Relaxed point defects in Re3N (P63/mmc)

Each is one defect in a periodic cell, named by the atoms that it adds and removes. Nearby atoms may have rearranged, and its site needn't be the most stable one. Unless it was free, the lattice is the bulk crystal's, which may come from another functional.

O in place of one N atom (N23ORe72), relaxed in r2SCAN:
96
Lattice="-8.2814 -4.7813 0 8.2814 -4.7813 0 0 0 14.8579" pbc="T T T"
Re -5.542 -4.78 0.022
Re -2.766 -4.766 0.004
Re 0.001 -4.815 0.018
Re 2.78 -4.766 0.002
Re 5.545 -4.778 0.029
Re 1.405 -2.396 0.001
Re -0.002 -6.305 2.134
Re -6.857 -4.03 2.147
Re 5.505 -6.378 2.217
Re -1.408 -4.002 2.242
Re 6.872 -4.024 2.162
Re 2.76 -1.595 2.215
Re -2.705 -6.353 2.273
Re 2.73 -6.353 2.275
Re -4.098 -4.006 2.271
Re 1.418 -3.996 2.252
Re 4.106 -4.016 2.262
Re 0.011 -1.482 2.272
N -2.722 -7.972 3.663
N 2.729 -7.97 3.665
N -4.117 -5.582 3.711
N -1.359 -5.605 3.739
N 1.367 -5.605 3.725
N 4.123 -5.584 3.726
N -6.911 -5.542 3.734
N 6.916 -5.542 3.72
N 0.005 -3.164 3.654
N 2.765 -3.18 3.75
N -2.753 -3.18 3.75
O 0.003 -7.964 4.214
Re -5.499 -6.332 5.139
Re 5.518 -6.333 5.141
Re -2.758 -6.406 5.179
Re 2.753 -6.407 5.181
Re 0.008 -6.195 5.226
Re 6.748 -4.052 5.234
Re -6.738 -4.05 5.231
Re -4.174 -3.989 5.186
Re -1.325 -3.97 5.158
Re 1.336 -3.974 5.166
Re 4.183 -3.987 5.179
Re -0.002 -1.615 5.173
Re -4.125 -7.172 7.438
Re -1.396 -7.17 7.446
Re 1.401 -7.168 7.448
Re 4.13 -7.174 7.439
Re -5.511 -4.773 7.444
Re -2.765 -4.791 7.432
Re 0.005 -4.762 7.443
Re 2.764 -4.789 7.433
Re 5.521 -4.772 7.445
Re -1.359 -2.392 7.437
Re 1.362 -2.394 7.437
Re 0 -0.01 7.44
Re -0.006 -8.009 9.695
Re -2.754 -7.913 9.653
Re 2.766 -7.913 9.651
Re -4.075 -5.587 9.674
Re -1.433 -5.592 9.672
Re 1.439 -5.589 9.668
Re 4.082 -5.589 9.679
Re -2.765 -3.226 9.709
Re 2.754 -3.225 9.709
Re 0.007 -3.124 9.651
Re -1.32 -0.805 9.675
Re 1.324 -0.806 9.677
N 0.001 -6.374 11.086
N -6.898 -3.99 11.141
N -1.378 -3.985 11.14
N 4.137 -3.99 11.143
N -2.763 -1.599 11.087
N 2.765 -1.598 11.087
N -2.762 -6.376 11.2
N 2.766 -6.375 11.2
N -4.136 -3.99 11.153
N 1.379 -3.984 11.151
N 6.898 -3.99 11.151
N 0.001 -1.596 11.204
Re 0.006 -7.921 12.6
Re -6.855 -5.595 12.593
Re -4.175 -5.605 12.585
Re -1.337 -5.59 12.586
Re 1.339 -5.593 12.582
Re 4.177 -5.601 12.59
Re 6.858 -5.598 12.591
Re -5.527 -3.212 12.563
Re -0.006 -3.204 12.56
Re 5.516 -3.21 12.566
Re -2.755 -3.139 12.623
Re 2.768 -3.14 12.623
Re -1.371 -7.16 14.826
Re 1.375 -7.162 14.824
Re -4.109 -2.374 14.848
Re 4.115 -2.378 14.847
Re 0.004 -0.002 14.824
Re -1.4 -2.399 14.856
